Relaxed structures: Cmc21 Ge2ON2(110) on Fd-3m C(110)

2 cells of Ge2ON2(110) on 6 of C(110), with [001] along [1-10]; the film is strained by −1.5% and −2.4% in the plane and +1.1% along its normal. The learned potential PET-MAD placed the film on the substrate, for up to three pairs of terminations. DFT then relaxed up to 6 Å on each side of the interface, with the rest of the substrate held and the rest of the film rigid, and the same atoms of each slab alone.

The strained slab of Cmc21 Ge2ON2(110) alone (32 Ge, 32 N and 16 O atoms), relaxed in r2SCAN+rVV10:
80
Lattice="5.0329 0 0 0 10.6764 0 0 0 32" pbc="T T F"
N 3.455 4.939 6.91
N 3.455 10.277 6.91
O 0.82 1.476 7.348
Ge 0.065 5.26 7.303
O 0.821 6.815 7.348
Ge 0.065 10.598 7.303
N 1.026 4.096 8.253
N 1.026 9.434 8.253
Ge 2.827 4.238 8.44
Ge 2.827 9.576 8.44
Ge 0.284 2.507 8.709
Ge 0.283 7.846 8.709
N 3.529 2.603 8.934
N 3.529 7.941 8.934
O 3.202 5.212 9.892
O 3.202 10.55 9.891
Ge 2.804 1.543 10.239
N 1.012 1.867 10.247
Ge 2.804 6.881 10.239
N 1.012 7.205 10.247
N 3.528 1.931 11.873
Ge 0.282 2.238 11.884
N 3.528 7.269 11.873
Ge 0.282 7.577 11.884
O 0.763 3.876 12.285
O 0.763 9.214 12.285
N 1.008 1.179 13.182
N 1.008 6.517 13.182
Ge 2.797 1.318 13.433
Ge 2.797 6.656 13.433
Ge 0.281 4.901 13.628
Ge 0.281 10.239 13.628
N 3.525 5.042 13.88
N 3.525 10.38 13.88
O 3.279 2.344 14.776
O 3.279 7.682 14.776
Ge 2.797 3.981 15.176
N 1.009 4.282 15.188
Ge 2.797 9.319 15.176
N 1.009 9.62 15.188
N 3.527 4.325 16.817
Ge 0.282 4.627 16.828
N 3.527 9.663 16.817
Ge 0.282 9.965 16.828
O 0.763 0.926 17.23
O 0.763 6.264 17.23
N 1.008 3.567 18.127
N 1.008 8.905 18.127
Ge 2.797 3.707 18.377
Ge 2.797 9.045 18.377
Ge 0.281 1.952 18.573
Ge 0.281 7.29 18.573
N 3.525 2.092 18.825
N 3.525 7.43 18.825
O 3.279 4.732 19.72
O 3.279 10.07 19.72
Ge 2.797 1.031 20.12
N 1.009 1.332 20.132
Ge 2.797 6.37 20.12
N 1.009 6.671 20.132
N 3.528 1.411 21.755
Ge 0.286 1.731 21.76
N 3.528 6.749 21.755
Ge 0.286 7.069 21.76
O 0.684 3.401 22.101
O 0.684 8.739 22.101
N 1.012 0.676 23.066
N 1.012 6.014 23.066
Ge 2.8 0.767 23.294
Ge 2.8 6.106 23.294
Ge 0.313 4.377 23.55
Ge 0.313 9.715 23.55
N 3.542 4.513 23.736
N 3.542 9.851 23.736
O 3.313 1.796 24.667
Ge 2.587 3.364 24.692
O 3.313 7.134 24.667
Ge 2.587 8.703 24.692
N 0.948 3.687 25.083
N 0.948 9.025 25.083
